Relaxed crystal structures

CaTi4N6 (Cmcm), relaxed in r2SCAN:
{"group": "Cmcm", "cell": {"a": 2.992, "b": 9.951, "c": 15.671}, "sites": [["Ca", "4c", 0, 0.1512, 0.25], ["Ti", "8f", 0, 0.1045, 0.6378], ["Ti", "8f", 0, 0.3702, 0.5493], ["N", "4a", 0, 0, 0], ["N", "4c", 0, 0.8326, 0.25], ["N", "8f", 0, 0.2629, 0.0818], ["N", "8f", 0, 0.4726, 0.6516]]}

CaTi4N6 (C2/m), relaxed in r2SCAN:
{"group": "C2/m", "cell": {"a": 5.256, "b": 9.425, "c": 5.21, "beta": 110.31}, "sites": [["Ca", "2c", 0, 0, 0.5], ["Ti", "4g", 0, 0.1721, 0], ["Ti", "4h", 0, 0.342, 0.5], ["N", "4i", 0.2633, 0, 0.2498], ["N", "8j", 0.2564, 0.3048, 0.2503]]}

CaTi4N6 (Cmcm), relaxed in r2SCANh:
{"group": "Cmcm", "cell": {"a": 2.986, "b": 9.932, "c": 15.632}, "sites": [["Ca", "4c", 0, 0.1515, 0.25], ["Ti", "8f", 0, 0.1042, 0.6379], ["Ti", "8f", 0, 0.3702, 0.5493], ["N", "4a", 0, 0, 0], ["N", "4c", 0, 0.833, 0.25], ["N", "8f", 0, 0.2628, 0.0817], ["N", "8f", 0, 0.4727, 0.6514]]}
